Relaxed structures: I-4 ZnGa2Se4(001) on Fm-3m BaO(100)

2 cells of ZnGa2Se4(001) on 4 of BaO(100), with [110] along [011]; the film is strained by −0.3% and −0.3% in the plane and +0.4% along its normal. The learned potential PET-MAD placed the film on the substrate, for up to three pairs of terminations. DFT then relaxed up to 6 Å on each side of the interface, with the rest of the substrate held and the rest of the film rigid, and the same atoms of each slab alone.

The interface (28 Ba, 16 Ga, 28 O, 32 Se and 8 Zn atoms), relaxed in r2SCAN+rVV10:
112
Lattice="7.8013 0 0 0 7.8013 0 0 0 53.76" pbc="T T F"
Ba -0.001 3.9 7.319
Ba 3.9 3.9 7.319
Ba -0.001 7.8 7.319
Ba 3.9 7.8 7.319
O 1.946 1.942 7.457
O 5.846 1.942 7.457
O 1.946 5.843 7.457
O 5.846 5.843 7.457
O 3.893 0.004 9.991
O 7.794 0.004 9.991
Ba 1.953 1.954 10.049
Ba 5.854 1.954 10.049
O 3.893 3.905 9.991
O 7.794 3.905 9.991
Ba 1.953 5.855 10.049
Ba 5.854 5.855 10.049
Ba 0 0 12.829
Ba 3.901 0 12.829
O 1.95 1.95 12.829
O 5.851 1.95 12.829
Ba 0 3.901 12.829
Ba 3.901 3.901 12.829
O 1.95 5.851 12.829
O 5.851 5.851 12.829
O 0 0 15.587
O 3.901 0 15.587
Ba 1.95 1.95 15.587
Ba 5.851 1.95 15.587
O 0 3.901 15.587
O 3.901 3.901 15.587
Ba 1.95 5.851 15.587
Ba 5.851 5.851 15.587
Ba 0 0 18.346
Ba 3.901 0 18.346
O 1.95 1.95 18.346
O 5.851 1.95 18.346
Ba 0 3.901 18.346
Ba 3.901 3.901 18.346
O 1.95 5.851 18.346
O 5.851 5.851 18.346
O 0.076 0.016 21.115
O 3.856 0.027 21.131
Ba 5.864 1.903 21.074
Ba 1.936 1.955 21.102
O 0.057 3.912 21.135
O 3.834 3.904 21.123
Ba 5.84 5.793 21.053
Ba 1.981 5.852 21.142
O 5.999 6.002 23.541
O 5.712 2.11 23.568
Ba 3.744 3.779 23.806
Ba 0.16 7.642 23.761
O 2.175 5.983 24.054
O 1.742 2.055 24.228
Ba 7.337 3.927 24.217
Ba 4.349 7.792 24.195
Zn 2.494 5.859 25.949
Ga 1.397 1.933 26.032
Se 6.823 1.189 26.512
Se 4.991 5.12 26.496
Se 1.512 4.058 27.235
Se 2.464 0.198 27.257
Ga 3.794 4.272 28.345
Ga 0.21 0.392 28.432
Se 4.038 2.223 29.642
Se 7.769 6.133 29.665
Se 0.097 2.411 29.796
Se 3.827 6.268 29.758
Zn 2.091 2.311 31.174
Ga 5.922 2.329 31.167
Ga 1.903 6.214 31.173
Zn 5.822 6.23 31.17
Se 1.867 0.351 32.624
Se 5.969 0.396 32.623
Se 2.068 4.296 32.623
Se 5.768 4.252 32.624
Ga 3.919 0.375 33.899
Ga 0.019 4.276 33.899
Se 0.04 2.223 35.175
Se 3.897 2.426 35.175
Se 3.941 6.124 35.175
Se 7.798 6.327 35.175
Ga 1.969 2.324 36.628
Zn 5.87 2.322 36.629
Zn 1.969 6.223 36.629
Ga 5.87 6.225 36.628
Se 2.068 0.396 38.082
Se 5.768 0.351 38.083
Se 1.867 4.252 38.083
Se 5.969 4.296 38.082
Ga 0.019 0.375 39.358
Ga 3.919 4.276 39.358
Se 3.941 2.223 40.634
Se 7.798 2.426 40.634
Se 0.04 6.124 40.634
Se 3.897 6.327 40.634
Ga 5.848 2.281 42.074
Zn 1.963 2.361 42.094
Zn 5.88 6.186 42.072
Ga 1.974 6.281 42.102
Se 1.75 0.411 43.509
Se 6.096 4.209 43.501
Se 2.21 4.334 43.487
Se 5.802 0.355 43.576
Ga 3.69 0.419 44.97
Ga 0.446 4.22 45.151
Zn 6.633 1.376 45.783
Ga 5.015 4.699 45.767
Se 0.909 2.216 46.293
Se 3.321 6.275 46.315
Se 7.059 5.834 46.395
Se 4.511 2.284 46.453

The strained slab of I-4 ZnGa2Se4(001) alone (16 Ga, 32 Se and 8 Zn atoms), relaxed in r2SCAN+rVV10:
56
Lattice="7.8013 0 0 0 7.8013 0 0 0 33.6" pbc="T T F"
Ga 0.975 2.182 6.795
Zn 3.18 6.146 6.786
Se 6.712 1.087 6.864
Se 5.207 4.976 6.939
Se 1.551 4.344 7.529
Se 2.462 0.495 7.637
Ga 3.855 4.172 8.703
Ga 0.168 0.307 8.78
Se 4.048 2.182 10.061
Se 0.103 2.364 10.148
Se 7.762 6.091 10.058
Se 3.812 6.227 10.102
Ga 5.944 2.34 11.55
Ga 1.909 6.218 11.547
Zn 5.799 6.243 11.539
Zn 2.08 2.315 11.554
Se 1.873 0.354 13
Se 5.974 0.399 12.999
Se 2.074 4.3 12.999
Se 5.773 4.255 13
Ga 3.925 0.379 14.275
Ga 0.024 4.279 14.275
Se 0.046 2.227 15.551
Se 3.903 2.429 15.551
Se 3.947 6.127 15.551
Se 0.002 6.33 15.551
Ga 1.975 2.328 17.005
Zn 5.875 2.326 17.005
Zn 1.974 6.226 17.005
Ga 5.875 6.228 17.005
Se 2.074 0.399 18.458
Se 5.773 0.354 18.459
Se 1.873 4.255 18.459
Se 5.974 4.3 18.458
Ga 0.024 0.379 19.734
Ga 3.925 4.279 19.734
Se 3.947 2.227 21.01
Se 0.002 2.429 21.01
Se 0.046 6.127 21.01
Se 3.903 6.33 21.01
Zn 5.886 6.189 22.448
Ga 5.854 2.285 22.45
Zn 1.969 2.364 22.47
Ga 1.98 6.285 22.478
Se 1.756 0.414 23.885
Se 6.102 4.212 23.877
Se 2.215 4.338 23.864
Se 5.808 0.358 23.953
Ga 3.695 0.422 25.346
Ga 0.452 4.223 25.528
Ga 5.021 4.702 26.144
Zn 6.639 1.379 26.159
Se 0.915 2.219 26.67
Se 3.326 6.279 26.691
Se 4.517 2.288 26.83
Se 7.064 5.837 26.771

The interface (28 Ba, 16 Ga, 28 O, 32 Se and 8 Zn atoms), relaxed in r2SCAN+rVV10:
112
Lattice="7.8013 0 0 0 7.8013 0 0 0 53.76" pbc="T T F"
Ba -0.001 3.9 7.331
Ba 3.9 3.9 7.331
Ba -0.001 7.8 7.331
Ba 3.9 7.8 7.331
O 1.946 1.942 7.469
O 5.846 1.942 7.469
O 1.946 5.843 7.469
O 5.846 5.843 7.469
O 3.893 0.004 10.003
O 7.794 0.004 10.003
O 3.893 3.905 10.003
O 7.794 3.905 10.003
Ba 1.953 1.954 10.061
Ba 5.854 1.954 10.061
Ba 1.953 5.855 10.061
Ba 5.854 5.855 10.061
Ba 0 0 12.841
Ba 3.901 0 12.841
O 1.95 1.95 12.841
O 5.851 1.95 12.841
Ba 0 3.901 12.841
Ba 3.901 3.901 12.841
O 1.95 5.851 12.841
O 5.851 5.851 12.841
O 0 0 15.599
O 3.901 0 15.599
Ba 1.95 1.95 15.599
Ba 5.851 1.95 15.599
O 0 3.901 15.599
O 3.901 3.901 15.599
Ba 1.95 5.851 15.599
Ba 5.851 5.851 15.599
Ba 0 0 18.357
Ba 3.901 0 18.357
O 1.95 1.95 18.357
O 5.851 1.95 18.357
Ba 0 3.901 18.357
Ba 3.901 3.901 18.357
O 1.95 5.851 18.357
O 5.851 5.851 18.357
Ba 1.946 1.949 21.059
Ba 5.849 1.95 21.145
Ba 1.949 5.85 21.137
O 3.93 3.912 21.217
O 7.766 3.945 21.206
Ba 5.839 5.852 21.152
O 3.931 7.791 21.186
O 7.772 7.757 21.234
O 5.973 1.944 23.648
O 1.955 1.953 23.582
O 2.114 5.856 23.617
Ba 0.103 0.109 23.952
Ba 3.796 0.097 23.958
Ba 0.074 3.779 23.957
Ba 3.771 3.816 23.951
O 5.88 5.855 24.314
Ga 5.843 5.856 26.099
Se 1.972 0.031 26.929
Se 1.835 3.925 26.927
Se 5.808 0.167 27.08
Se 5.807 3.747 27.084
Ga 0.1 3.919 28.486
Zn 3.66 3.934 28.471
Zn 0.153 7.792 28.476
Ga 3.714 7.796 28.481
Se 3.746 1.941 29.916
Se 0.069 1.978 29.925
Se 7.64 5.842 29.932
Se 3.973 5.88 29.933
Ga 5.805 1.962 31.189
Ga 1.905 5.862 31.203
Se 1.884 0.113 32.474
Se 1.928 3.811 32.474
Se 5.785 4.013 32.474
Se 5.828 7.711 32.474
Zn 3.856 0.009 33.928
Ga 7.757 0.011 33.927
Ga 3.856 3.912 33.927
Zn 7.757 3.91 33.928
Se 7.655 1.938 35.382
Se 3.955 1.983 35.381
Se 3.754 5.839 35.382
Se 0.054 5.884 35.381
Ga 1.906 1.963 36.657
Ga 5.807 5.863 36.657
Se 5.785 0.113 37.933
Se 5.828 3.811 37.933
Se 1.884 4.013 37.933
Se 1.928 7.711 37.933
Ga 3.856 0.011 39.386
Zn 7.757 0.009 39.387
Zn 3.856 3.91 39.387
Ga 7.757 3.912 39.386
Se 3.754 1.938 40.841
Se 0.054 1.983 40.84
Se 7.655 5.839 40.841
Se 3.955 5.884 40.84
Ga 5.805 1.962 42.108
Ga 1.905 5.864 42.103
Se 1.85 0.117 43.41
Se 1.949 3.809 43.411
Se 5.798 4.029 43.358
Se 5.802 7.702 43.364
Ga 3.904 4.173 44.841
Zn 7.753 4.201 44.822
Zn 3.842 7.524 44.825
Ga 7.702 7.552 44.844
Se 7.494 1.945 46.255
Se 4.099 1.979 46.254
Ga 1.895 1.991 46.359
Se 3.876 5.823 46.444
Se 7.713 5.896 46.446

The strained slab of I-4 ZnGa2Se4(001) alone (16 Ga, 32 Se and 8 Zn atoms), relaxed in r2SCAN+rVV10:
56
Lattice="7.8013 0 0 0 7.8013 0 0 0 33.6" pbc="T T F"
Se 1.926 0.026 7.005
Se 1.907 3.883 7.002
Se 5.769 0.184 7.241
Se 5.867 3.739 7.24
Ga 5.829 5.863 8.105
Ga 3.616 0.204 8.532
Ga 0.219 3.712 8.532
Zn 0.189 0.141 8.556
Zn 3.645 3.787 8.553
Se 7.666 5.766 9.993
Se 3.964 5.951 9.991
Se 0.129 1.949 10.182
Se 3.7 1.973 10.178
Ga 5.813 1.961 11.32
Ga 1.918 5.862 11.354
Se 1.89 0.112 12.619
Se 1.933 3.81 12.619
Se 5.79 4.012 12.619
Se 5.834 7.71 12.619
Zn 3.862 0.008 14.073
Ga 7.763 0.01 14.072
Ga 3.862 3.911 14.072
Zn 7.763 3.909 14.073
Se 7.661 1.937 15.527
Se 3.961 1.982 15.526
Se 3.76 5.838 15.527
Se 0.06 5.883 15.526
Ga 1.912 1.962 16.802
Ga 5.812 5.862 16.802
Se 5.79 0.112 18.078
Se 5.834 3.81 18.078
Se 1.89 4.012 18.078
Se 1.933 7.71 18.078
Ga 3.862 0.01 19.531
Zn 7.763 0.008 19.532
Zn 3.862 3.909 19.532
Ga 7.763 3.911 19.531
Se 3.76 1.937 20.986
Se 0.06 1.982 20.985
Se 7.661 5.838 20.986
Se 3.961 5.883 20.985
Ga 1.91 5.863 22.248
Ga 5.811 1.961 22.253
Se 5.804 4.028 23.503
Se 5.808 7.701 23.509
Se 1.855 0.116 23.555
Se 1.955 3.808 23.556
Ga 3.91 4.171 24.986
Zn 7.758 4.2 24.967
Zn 3.848 7.523 24.97
Ga 7.708 7.551 24.989
Se 7.5 1.944 26.4
Se 4.104 1.978 26.399
Ga 1.901 1.99 26.504
Se 3.881 5.822 26.59
Se 7.719 5.895 26.591
